Relaxed structures from a DFT study of interstitial C near the interface of SiO2 on the polar faces of 4H-SiC

They can include metastable forms and reference structures, such as a clean host or a free molecule. Learned potentials proposed many of the starting structures, and made any amorphous part.

A periodic cell (C92H8O63Si120, charge +4), relaxed in r2SCAN:
283
Lattice="11.0972 0 0 -0.4268 11.089 0 -0.8096 0.6209 25.9901" pbc="T T T"
C 4.062 4.632 0.474
C 4.932 1.638 0.623
C 3.177 7.626 0.585
C 10.856 0.109 0.737
C 7.968 1.042 0.702
C 1.888 2.385 0.736
C 7.034 3.883 0.748
C 0.961 5.288 0.675
C 6.18 6.856 0.652
C 8.286 9.026 0.672
C 5.311 9.828 0.731
C 2.321 10.563 0.722
C 10.012 3.044 0.758
C 9.199 6.051 0.769
C 0.187 8.285 0.769
Si 2.755 5.86 1.115
Si 3.627 2.901 1.201
Si 5.741 5.13 1.24
Si 4.897 8.093 1.238
Si 7.038 10.328 1.223
Si 1.46 0.662 1.345
Si 6.588 2.173 1.319
Si 7.859 7.337 1.321
Si 1.897 8.826 1.288
Si 9.983 9.506 1.347
Si 4.034 11.049 1.311
Si 0.595 3.571 1.358
Si 8.738 4.306 1.361
Si -0.216 6.604 1.426
Si 9.637 1.363 1.468
C 3.621 2.891 3.148
C 2.744 5.827 3.088
C 4.928 8.082 3.133
C 1.471 0.672 3.24
C 6.593 2.152 3.219
C 0.617 3.61 3.244
C 8.735 4.358 3.242
C 5.735 5.112 3.164
C 7.892 7.317 3.212
C 1.891 8.816 3.193
C 10.003 9.522 3.24
C 7.043 10.317 3.165
C 4.043 11.032 3.212
C 9.604 1.391 3.311
C -0.204 6.573 3.274
Si 4.438 6.348 3.679
Si 3.602 9.291 3.725
Si 6.176 0.428 3.826
Si 3.187 1.168 3.826
Si 5.306 3.391 3.812
Si 2.338 4.113 3.787
Si 7.441 5.597 3.822
Si 1.536 7.085 3.846
Si 6.619 8.582 3.79
Si 0.616 10.035 3.846
Si 0.211 1.897 3.899
Si 8.299 2.633 3.867
Si 10.444 4.847 3.869
Si 9.597 7.806 3.869
Si 8.733 10.758 3.874
C 3.599 7.677 5.182
C 6.169 0.408 5.735
C 3.197 1.128 5.746
C 5.294 3.419 5.729
C 2.337 4.101 5.718
C 7.427 5.615 5.728
C 4.388 6.488 5.693
C 6.64 8.587 5.718
C 3.628 9.117 5.71
C 0.205 1.892 5.782
C 8.287 2.628 5.756
C 10.422 4.838 5.758
C 1.425 7.042 5.761
C 9.584 7.81 5.761
C 0.619 10.031 5.756
C 8.737 10.765 5.765
Si 1.478 0.665 6.405
Si 9.583 1.402 6.384
Si 6.582 2.152 6.376
Si 3.612 2.877 6.389
Si 0.617 3.616 6.382
Si 8.714 4.351 6.371
Si 5.768 5.108 6.389
Si 2.652 5.788 6.423
Si -0.274 6.555 6.39
Si 7.892 7.328 6.368
Si 1.794 8.768 6.425
Si 10.002 9.534 6.4
Si 7.048 10.308 6.4
Si 4.073 11.054 6.418
Si 5.084 8.128 6.53
C 8.72 4.359 8.248
C 5.714 5.125 8.247
C 7.861 7.335 8.243
C 1.478 0.669 8.291
C 9.575 1.395 8.259
C 6.573 2.127 8.257
C 3.609 2.881 8.283
C 0.638 3.628 8.262
C 2.757 5.839 8.287
C -0.226 6.576 8.26
C 4.9 8.068 8.331
C 1.906 8.794 8.284
C 10.01 9.537 8.282
C 7.017 10.285 8.29
C 4.035 11.003 8.287
Si 6.991 3.852 8.85
Si 7.878 0.924 8.932
Si 1.903 2.399 8.939
Si 10.031 3.108 8.866
Si 4.028 4.597 8.938
Si 1.035 5.34 8.936
Si 9.155 6.11 8.851
Si 6.187 6.822 8.937
Si 3.178 7.561 8.945
Si 0.181 8.296 8.924
Si 8.3 9.049 8.923
Si 2.323 10.526 8.933
Si -0.666 11.269 8.923
Si 4.88 1.655 8.954
Si 5.326 9.806 8.97
C 10.047 3.097 10.73
C 6.975 3.85 10.696
C 9.155 6.122 10.694
C 7.875 0.926 10.837
C 1.903 2.412 10.838
C 4.034 4.611 10.834
C 1.049 5.345 10.835
C 6.166 6.83 10.811
C 3.19 7.569 10.835
C 0.19 8.296 10.804
C 8.292 9.047 10.812
C 2.325 10.524 10.811
C -0.673 11.278 10.809
C 4.874 1.649 10.875
C 5.309 9.789 10.85
Si 8.714 4.366 11.128
Si 1.465 0.681 11.435
Si 5.762 5.094 11.423
Si -0.266 6.564 11.431
Si 7.879 7.306 11.427
Si 10.007 9.549 11.428
Si 9.58 1.429 11.489
Si 6.599 2.166 11.48
Si 3.594 2.904 11.531
Si 0.598 3.626 11.489
Si 2.758 5.846 11.489
Si 4.897 8.065 11.502
Si 1.888 8.804 11.45
Si 7.02 10.287 11.476
Si 4.014 11.003 11.513
C 8.751 4.318 12.851
C 1.479 0.676 13.281
C 5.823 5.072 13.289
C -0.285 6.53 13.325
C 7.906 7.262 13.311
C 1.877 8.794 13.313
C 10.018 9.555 13.288
C 6.619 2.172 13.403
C 0.568 3.623 13.425
C 2.787 5.858 13.382
C 4.923 8.051 13.426
C 7.023 10.276 13.351
C 4.017 10.975 13.419
C 9.586 1.446 13.452
C 3.584 2.92 13.479
Si 7.631 5.439 13.845
Si 8.347 2.877 13.93
Si 10.191 4.795 13.896
Si 1.416 7.077 13.942
Si 9.593 7.819 13.897
Si 0.613 10.051 13.928
Si 6.161 0.427 14.01
Si 3.159 1.149 14.002
Si 0.226 1.876 14.037
Si 5.344 3.413 14.009
Si 4.552 6.299 13.969
Si 6.659 8.53 14.011
Si 8.726 10.777 13.978
Si 2.239 4.2 14.089
Si 3.549 9.216 14.08
C 8.707 4.413 15.179
H 1.25 7.154 15.385
O 9.536 7.953 15.516
O 6.042 0.426 15.609
O 2.959 1.025 15.62
O 5.519 3.63 15.623
O 4.805 6.157 15.579
O 6.992 8.563 15.626
O 0.667 10.223 15.56
O 8.734 10.519 15.595
O 0.443 1.671 15.677
O 1.967 4.49 15.682
O 3.314 8.926 15.673
Si 8.486 9.013 16.191
Si 1.534 0.551 16.272
H 8.682 4.457 16.266
Si 5.181 4.91 16.574
Si 2.379 5.128 17.141
O 2.432 6.743 17.108
Si 6.227 0.738 17.185
H 10.446 1.83 17.188
Si 3.074 8.238 17.157
O 7.461 1.773 17.299
O 3.86 4.552 17.419
O 6.267 5.283 17.692
O 8.754 8.968 17.747
O 4.893 1.448 17.775
O 4.546 8.168 17.793
O 6.091 10.387 17.876
O 1.227 11.514 17.86
O 10.014 1.522 17.994
O 2.084 9.113 18.081
O 1.477 4.56 18.348
Si 8.597 2.159 18.393
O 8.717 3.782 18.496
O 8.949 6.483 18.7
Si 5.578 9.054 18.658
Si 8.385 7.979 18.977
Si 1.466 10.323 18.971
O 6.773 8.052 19.069
Si 4.556 2.208 19.176
O 2.99 2.588 19.285
Si 5.887 5.035 19.3
O 5.486 3.48 19.437
Si 8.708 5.075 19.481
O 0.038 10.014 19.639
Si 1.875 3.676 19.67
O 8.122 1.467 19.778
H 4.835 5.931 19.769
O 4.832 9.546 19.987
O 0.529 2.965 20.224
O 7.244 5.222 20.16
O 2.482 10.658 20.204
O 4.956 1.154 20.326
O 9.038 8.577 20.314
O 9.818 4.865 20.629
Si 4.04 10.752 20.684
Si 10.075 9.706 20.815
O 2.427 4.64 20.885
Si 8.652 1.177 21.269
Si -0.525 3.595 21.294
O 9.238 11 21.309
O 9.497 2.486 21.739
O 1.052 6.711 21.734
O -0.225 9.063 22.079
O 7.347 0.927 22.221
Si 1.632 5.252 22.156
O 4.507 10.642 22.239
O 0.387 4.236 22.507
Si 0.194 7.66 22.717
Si 5.618 11.506 23.047
O 9.957 6.82 23.173
O 2.512 5.522 23.503
O 5.229 1.546 23.845
O 1.135 7.921 24.03
O 8.806 4.473 24.089
O 4.127 3.703 24.202
O 3.953 8.187 24.242
O 2.61 1.605 24.349
O 9.767 2.037 24.305
O 5.092 5.981 24.283
O 6.716 8.224 24.252
O 2.408 10.126 24.31
O 8.722 10.367 24.314
O 6.159 10.636 24.301
O 0.003 11.234 24.306
Si 9.583 5.882 24.408
Si 3.681 5.177 24.552
Si 4.074 2.206 24.709
Si 2.447 8.563 24.703
Si 5.341 7.508 24.756
Si 7.328 9.664 24.79
Si 9.638 11.624 24.844
Si 1.504 11.325 24.853
Si 8.792 3.123 25.008
O 7.439 2.141 25.312
O -0.114 5.696 25.27
O 8.58 6.781 25.351
H 0.994 3.02 25.629
H 6.258 4.483 25.642
H 4.478 10.481 25.628
H -0.654 8.85 25.664

A periodic cell (C92H8O63Si120, charge +4), relaxed in r2SCAN:
283
Lattice="11.0972 0 0 -0.4268 11.089 0 -0.8096 0.6209 25.9901" pbc="T T T"
C 3.978 4.682 0.404
C 3.127 7.681 0.531
C 4.898 1.706 0.621
C 0.865 5.324 0.578
C 6.122 6.963 0.609
C 5.277 9.954 0.65
C 10.813 0.159 0.743
C 7.907 1.122 0.733
C 1.847 2.429 0.736
C 8.24 9.072 0.677
C 2.286 10.61 0.71
C 9.938 3.104 0.761
C 9.121 6.109 0.778
C 0.144 8.329 0.761
C 6.929 3.989 0.886
Si 2.61 5.886 0.937
Si 5.603 5.268 1.124
Si 4.853 8.245 1.118
Si 3.592 2.945 1.19
Si 7.004 10.389 1.216
Si 1.424 0.701 1.343
Si 0.546 3.617 1.327
Si 7.817 7.37 1.315
Si 1.857 8.87 1.274
Si 9.949 9.544 1.343
Si 3.992 11.116 1.311
Si 6.533 2.231 1.371
Si 8.687 4.374 1.398
Si -0.279 6.624 1.372
Si 9.596 1.413 1.47
C 2.558 5.845 2.883
C 4.865 8.241 3.008
C 3.624 2.949 3.148
Si 4.202 6.56 3.053
C 1.457 0.694 3.235
C 0.594 3.627 3.225
C -0.267 6.588 3.245
C 7.835 7.321 3.217
C 1.883 8.832 3.182
C 9.98 9.539 3.234
C 7.016 10.338 3.16
C 4.019 11.083 3.208
C 9.584 1.409 3.315
C 6.578 2.182 3.26
C 8.714 4.373 3.276
C 5.65 5.205 3.614
Si 3.167 1.204 3.838
Si 2.314 4.144 3.767
Si 1.442 7.106 3.784
Si 6.576 8.598 3.79
Si 3.575 9.362 3.806
Si 6.159 0.439 3.855
Si 0.196 1.91 3.9
Si 8.296 2.64 3.905
Si 5.288 3.324 3.943
Si 10.44 4.859 3.88
Si 7.511 5.622 3.95
Si 9.562 7.827 3.866
Si 0.602 10.05 3.853
Si 8.715 10.769 3.878
C 4.843 5.947 4.539
C 3.203 1.16 5.749
C 2.379 4.125 5.705
C 1.543 7.052 5.697
C 6.603 8.537 5.709
C 3.637 9.265 5.717
C 6.19 0.39 5.751
C 0.221 1.89 5.782
C 8.32 2.617 5.787
C 5.351 3.327 5.819
C 10.478 4.838 5.764
C 7.511 5.569 5.818
C 9.609 7.797 5.756
C 0.642 10.019 5.754
C 8.74 10.742 5.768
C 4.624 6.196 5.894
Si 1.5 0.655 6.397
Si 9.606 1.378 6.392
Si 6.628 2.085 6.416
Si 3.631 2.867 6.412
Si 0.669 3.614 6.376
Si 8.79 4.327 6.409
Si 2.767 5.814 6.4
Si -0.185 6.563 6.362
Si 7.901 7.319 6.387
Si 4.926 8.076 6.394
Si 1.93 8.783 6.366
Si 10.034 9.522 6.392
Si 7.039 10.256 6.392
Si 4.06 11.005 6.384
Si 5.869 4.992 6.538
C -0.173 6.563 8.242
C 1.509 0.651 8.29
C 9.611 1.367 8.27
C 6.622 2.088 8.294
C 3.642 2.862 8.305
C 0.684 3.608 8.263
C 8.778 4.326 8.283
C 2.806 5.819 8.285
C 7.897 7.315 8.258
C 4.922 8.028 8.273
C 1.94 8.773 8.264
C 10.042 9.516 8.281
C 7.046 10.25 8.289
C 4.064 10.992 8.284
C 5.799 5.054 8.361
Si 9.206 6.091 8.847
Si 7.916 0.879 8.944
Si 1.943 2.373 8.945
Si 10.085 3.077 8.879
Si 7.059 3.797 8.913
Si 1.089 5.323 8.926
Si 6.213 6.804 8.934
Si 3.22 7.546 8.931
Si 0.233 8.281 8.907
Si 8.335 9.024 8.924
Si 5.344 9.76 8.937
Si 2.362 10.498 8.92
Si -0.626 11.24 8.922
Si 4.917 1.618 8.963
Si 4.074 4.571 8.963
C 10.093 3.066 10.743
C 7.028 3.809 10.746
C 9.197 6.099 10.695
C 1.941 2.388 10.847
C 1.088 5.323 10.833
C 6.2 6.81 10.818
C 3.226 7.547 10.833
C 0.226 8.274 10.798
C 8.329 9.023 10.815
C 5.341 9.759 10.838
C 2.358 10.501 10.807
C -0.635 11.253 10.813
C 7.915 0.893 10.851
C 4.913 1.625 10.89
C 4.071 4.586 10.857
Si 8.764 4.343 11.147
Si 1.5 0.658 11.438
Si 5.803 5.073 11.437
Si -0.227 6.546 11.432
Si 7.912 7.284 11.43
Si 1.922 8.783 11.447
Si 10.041 9.525 11.429
Si 9.617 1.403 11.499
Si 6.638 2.133 11.507
Si 3.631 2.881 11.544
Si 0.638 3.606 11.497
Si 2.793 5.829 11.493
Si 4.928 8.043 11.504
Si 7.048 10.257 11.478
Si 4.047 10.976 11.51
C 8.799 4.297 12.867
C 1.515 0.651 13.285
C 5.863 5.048 13.306
C -0.247 6.509 13.328
C 7.944 7.237 13.315
C 1.911 8.771 13.313
C 10.053 9.531 13.29
C 6.658 2.143 13.428
C 0.607 3.601 13.43
C 2.822 5.837 13.387
C 4.956 8.028 13.432
C 7.055 10.248 13.355
C 4.05 10.947 13.418
C 9.624 1.421 13.46
C 3.622 2.895 13.491
Si 8.387 2.857 13.947
Si 10.233 4.778 13.914
Si 7.672 5.416 13.861
Si 1.451 7.057 13.946
Si 9.629 7.798 13.903
Si 0.646 10.028 13.931
Si 6.19 0.397 14.021
Si 3.195 1.125 14.008
Si 0.262 1.855 14.043
Si 5.379 3.391 14.027
Si 4.585 6.278 13.978
Si 6.691 8.504 14.016
Si 8.758 10.753 13.982
Si 2.276 4.18 14.092
Si 3.579 9.193 14.085
C 8.749 4.394 15.198
H 1.282 7.135 15.389
O 9.569 7.932 15.522
O 6.047 0.38 15.618
O 2.991 0.995 15.626
O 5.543 3.61 15.641
O 4.825 6.138 15.59
O 7.022 8.536 15.631
O 0.695 10.201 15.564
O 8.763 10.496 15.598
O 0.478 1.652 15.682
O 1.995 4.472 15.682
O 3.335 8.904 15.677
Si 8.514 8.99 16.193
Si 1.564 0.528 16.276
H 8.722 4.439 16.284
Si 5.199 4.893 16.587
Si 2.396 5.109 17.141
O 2.446 6.724 17.117
Si 6.24 0.713 17.189
H 10.473 1.816 17.198
Si 3.088 8.219 17.162
O 7.477 1.748 17.275
O 3.875 4.536 17.431
O 6.281 5.268 17.706
O 4.911 1.43 17.783
O 4.559 8.149 17.801
O 8.771 8.95 17.751
O 6.106 10.369 17.891
O 1.248 11.496 17.865
O 10.024 1.503 17.991
O 2.093 9.093 18.084
O 1.477 4.528 18.329
Si 8.604 2.143 18.374
O 8.722 3.766 18.471
O 8.957 6.46 18.684
Si 5.59 9.034 18.668
Si 8.398 7.954 18.974
Si 1.475 10.302 18.976
O 6.787 8.032 19.074
Si 4.57 2.189 19.184
O 3.007 2.579 19.294
Si 5.903 5.014 19.313
O 5.504 3.457 19.447
Si 8.72 5.053 19.465
O 0.042 10.005 19.639
Si 1.876 3.659 19.658
O 8.111 1.464 19.758
H 4.852 5.907 19.791
O 4.843 9.523 19.997
O 0.541 2.93 20.214
O 7.266 5.198 20.164
O 2.489 10.63 20.211
O 4.959 1.13 20.333
O 9.058 8.541 20.311
O 9.838 4.834 20.601
Si 4.046 10.727 20.692
Si 10.067 9.697 20.806
O 2.401 4.657 20.857
Si 8.637 1.168 21.248
Si -0.519 3.562 21.277
O 9.204 10.978 21.279
O 9.503 2.459 21.723
O 0.972 6.701 21.722
Si 1.59 5.255 22.124
O -0.242 9.078 22.087
O 7.327 0.943 22.197
O 4.515 10.62 22.247
O 0.38 4.209 22.492
Si 0.122 7.653 22.71
Si 5.603 11.534 23.033
O 9.857 6.852 23.147
O 2.495 5.543 23.451
O 5.178 1.571 23.796
O 1.079 7.898 24.021
O 8.66 4.51 24.057
O 4.15 3.745 24.185
O 3.891 8.24 24.194
O 6.657 8.308 24.205
O 2.303 10.165 24.248
O 9.635 2.081 24.318
O 5.062 6.043 24.269
O 8.711 10.398 24.325
O 6.165 10.728 24.319
O -0.044 11.362 24.294
O 2.597 1.659 24.356
Si 9.448 5.916 24.38
Si 3.66 5.21 24.494
Si 4.068 2.249 24.702
Si 5.292 7.586 24.702
Si 2.377 8.611 24.651
Si 7.305 9.716 24.794
Si 1.459 11.389 24.841
Si 10.011 0.6 24.853
Si 8.678 3.188 25.011
O -0.249 5.629 25.191
O 7.298 2.268 25.339
O 8.457 6.808 25.328
H 0.975 3.056 25.628
H 4.464 10.683 25.554
H -0.693 8.906 25.654
H 6.125 4.611 25.772

A periodic cell (C92H8O63Si120, charge +4), relaxed in r2SCAN:
283
Lattice="11.0972 0 0 -0.4268 11.089 0 -0.8096 0.6209 25.9901" pbc="T T T"
C 4.063 4.633 0.478
C 4.928 1.638 0.62
C 3.172 7.629 0.586
C 10.849 0.114 0.732
C 7.962 1.043 0.7
C 1.883 2.391 0.732
C 0.961 5.294 0.675
C 6.166 6.858 0.67
C 0.172 8.293 0.749
C 8.276 9.028 0.678
C 2.314 10.577 0.706
C 10.007 3.048 0.758
C 7.027 3.885 0.76
C 9.189 6.055 0.771
C 5.299 9.818 0.75
Si 2.76 5.858 1.113
Si 3.624 2.905 1.201
Si 1.885 8.839 1.246
Si 7.024 10.326 1.231
Si 1.451 0.67 1.337
Si 6.582 2.174 1.323
Si 5.732 5.134 1.271
Si 7.847 7.336 1.327
Si 4.882 8.084 1.281
Si 9.971 9.513 1.342
Si 4.025 11.052 1.31
Si 0.591 3.578 1.354
Si 8.731 4.31 1.365
Si -0.227 6.608 1.401
Si 9.63 1.367 1.468
C 3.619 2.895 3.146
C 2.754 5.824 3.086
C 1.869 8.848 3.145
C 1.46 0.682 3.236
C 6.593 2.144 3.22
C 0.615 3.615 3.242
C 8.74 4.36 3.246
C 5.724 5.115 3.183
C 7.884 7.316 3.217
C 4.894 8.07 3.182
C 9.991 9.53 3.238
C 7.03 10.313 3.168
C 4.026 11.038 3.211
C 9.598 1.391 3.311
C -0.213 6.585 3.264
Si 1.535 7.084 3.712
Si 3.605 9.295 3.726
Si 6.161 0.422 3.832
Si 3.175 1.18 3.821
Si 5.309 3.388 3.82
Si 2.338 4.117 3.785
Si 7.435 5.591 3.834
Si 4.434 6.353 3.811
Si 6.598 8.574 3.803
Si 0.596 10.052 3.835
Si 0.2 1.906 3.898
Si 8.296 2.633 3.869
Si 10.451 4.853 3.865
Si 9.583 7.817 3.86
Si 8.713 10.761 3.875
C 2.824 7.843 5.184
C 6.132 0.372 5.74
C 3.165 1.153 5.741
C 5.318 3.355 5.733
C 2.344 4.109 5.716
C 7.462 5.588 5.736
C 4.508 6.284 5.738
C 1.595 7.175 5.736
C 6.602 8.559 5.716
C 3.496 9.135 5.701
C 0.186 1.917 5.782
C 8.293 2.629 5.757
C 10.476 4.884 5.756
C 9.599 7.824 5.755
C 0.574 10.073 5.758
C 8.701 10.765 5.767
Si 1.455 0.708 6.409
Si 9.57 1.402 6.386
Si 6.582 2.12 6.376
Si 3.626 2.877 6.386
Si 0.638 3.635 6.385
Si 8.739 4.361 6.37
Si 5.779 5.059 6.374
Si 2.846 5.747 6.421
Si -0.257 6.599 6.401
Si 7.875 7.312 6.362
Si 4.969 7.987 6.399
Si 9.969 9.554 6.405
Si 7.007 10.271 6.398
Si 4.01 11.065 6.416
Si 1.754 8.946 6.55
C 8.738 4.355 8.247
C 7.866 7.33 8.236
C 1.472 0.677 8.296
C 9.574 1.393 8.261
C 6.581 2.116 8.258
C 3.613 2.88 8.284
C 0.645 3.632 8.263
C 5.738 5.098 8.252
C 2.76 5.842 8.285
C -0.2 6.592 8.253
C 4.886 8.061 8.266
C 1.893 8.81 8.347
C 10.003 9.541 8.287
C 7.009 10.276 8.286
C 4.022 11.004 8.287
Si 9.159 6.108 8.839
Si 7.875 0.913 8.931
Si 1.908 2.406 8.944
Si 10.039 3.106 8.867
Si 7.002 3.845 8.852
Si 4.048 4.594 8.938
Si 1.052 5.34 8.933
Si 6.176 6.817 8.905
Si 3.197 7.559 8.943
Si 8.29 9.046 8.92
Si 5.315 9.781 8.939
Si -0.672 11.273 8.929
Si 4.888 1.652 8.954
Si 0.166 8.306 8.95
Si 2.323 10.552 8.963
C 10.053 3.093 10.732
C 6.986 3.843 10.699
C 9.164 6.12 10.684
C 7.878 0.92 10.837
C 1.906 2.413 10.842
C 4.037 4.609 10.834
C 1.052 5.346 10.833
C 6.166 6.829 10.792
C 3.192 7.568 10.833
C 0.185 8.296 10.818
C 8.293 9.045 10.809
C 5.306 9.783 10.833
C 2.324 10.53 10.828
C -0.671 11.277 10.814
C 4.879 1.647 10.875
Si 8.721 4.363 11.126
Si 1.464 0.685 11.444
Si 5.769 5.093 11.413
Si -0.263 6.56 11.435
Si 7.878 7.303 11.415
Si 10.003 9.55 11.434
Si 9.581 1.427 11.491
Si 6.606 2.162 11.48
Si 3.599 2.902 11.531
Si 0.602 3.626 11.492
Si 2.762 5.844 11.487
Si 4.901 8.062 11.494
Si 1.891 8.803 11.454
Si 7.016 10.281 11.469
Si 4.021 11 11.513
C 8.76 4.317 12.849
C 1.48 0.675 13.287
C 5.828 5.07 13.282
C -0.282 6.528 13.326
C 7.908 7.259 13.301
C 1.879 8.792 13.316
C 10.018 9.554 13.291
C 7.023 10.273 13.346
C 6.624 2.169 13.403
C 0.572 3.622 13.427
C 2.79 5.856 13.381
C 4.926 8.049 13.42
C 4.022 10.972 13.418
C 9.588 1.445 13.454
C 3.589 2.917 13.48
Si 7.634 5.438 13.84
Si 8.35 2.877 13.929
Si 10.196 4.794 13.899
Si 1.42 7.074 13.943
Si 9.594 7.817 13.895
Si 0.615 10.05 13.931
Si 6.164 0.425 14.01
Si 3.163 1.148 14.003
Si 0.227 1.876 14.041
Si 5.349 3.412 14.007
Si 4.556 6.297 13.964
Si 6.66 8.527 14.005
Si 8.724 10.776 13.978
Si 2.244 4.199 14.09
Si 3.553 9.213 14.079
C 8.708 4.414 15.177
H 1.255 7.148 15.387
O 9.534 7.948 15.513
O 6.046 0.422 15.609
O 2.962 1.022 15.621
O 5.526 3.63 15.62
O 4.812 6.157 15.574
O 6.992 8.556 15.62
O 0.669 10.222 15.562
O 8.73 10.515 15.595
O 0.446 1.67 15.68
O 1.972 4.488 15.684
O 3.321 8.924 15.672
Si 8.484 9.008 16.188
Si 1.537 0.549 16.274
H 8.678 4.459 16.263
Si 5.188 4.911 16.571
Si 2.386 5.128 17.142
O 2.437 6.743 17.106
Si 6.232 0.732 17.185
H 10.452 1.832 17.198
Si 3.08 8.237 17.157
O 7.464 1.77 17.3
O 3.867 4.553 17.416
O 6.274 5.285 17.689
O 8.754 8.962 17.744
O 4.896 1.436 17.778
O 4.551 8.164 17.794
O 6.099 10.38 17.872
O 1.23 11.513 17.861
O 10.015 1.517 17.998
O 2.089 9.113 18.079
Si 8.598 2.155 18.395
O 1.486 4.563 18.352
O 8.721 3.778 18.497
O 8.954 6.479 18.699
Si 5.583 9.051 18.659
Si 8.389 7.974 18.976
Si 1.471 10.321 18.972
O 6.777 8.047 19.071
Si 4.563 2.205 19.176
O 2.999 2.59 19.286
Si 5.894 5.032 19.296
O 5.499 3.473 19.426
Si 8.713 5.072 19.481
O 0.043 10.011 19.64
Si 1.883 3.677 19.674
O 8.121 1.463 19.779
H 4.838 5.922 19.767
O 4.838 9.548 19.985
O 0.537 2.964 20.224
O 7.249 5.219 20.159
O 2.488 10.657 20.204
O 4.96 1.154 20.33
O 9.044 8.573 20.312
O 9.823 4.861 20.628
Si 4.045 10.751 20.685
Si 10.078 9.703 20.815
O 2.433 4.638 20.891
Si 8.655 1.173 21.269
Si -0.519 3.592 21.294
O 9.24 10.995 21.308
O 9.503 2.481 21.735
O 1.054 6.708 21.739
O -0.222 9.061 22.08
O 7.351 0.924 22.224
Si 1.636 5.25 22.162
O 4.51 10.638 22.24
O 0.39 4.232 22.509
Si 0.195 7.658 22.72
Si 5.618 11.506 23.048
O 9.957 6.821 23.175
O 2.513 5.52 23.511
O 5.227 1.55 23.838
O 1.135 7.922 24.034
O 8.802 4.474 24.087
O 4.136 3.708 24.206
O 3.952 8.193 24.244
O 2.61 1.614 24.335
O 9.756 2.039 24.302
O 5.092 5.988 24.293
O 6.708 8.228 24.266
O 2.401 10.13 24.306
O 8.716 10.367 24.317
O 6.152 10.643 24.309
O -0.003 11.243 24.296
Si 9.579 5.884 24.41
Si 3.685 5.181 24.56
Si 4.075 2.209 24.705
Si 2.447 8.567 24.704
Si 5.333 7.513 24.774
Si 7.32 9.668 24.797
Si 1.5 11.336 24.837
Si 9.631 11.627 24.839
Si 8.785 3.127 25.008
O 7.432 2.141 25.314
O -0.116 5.689 25.268
O 8.57 6.778 25.348
H 0.991 3.028 25.626
H -0.687 8.857 25.645
H 4.465 10.452 25.646
H 6.246 4.493 25.654
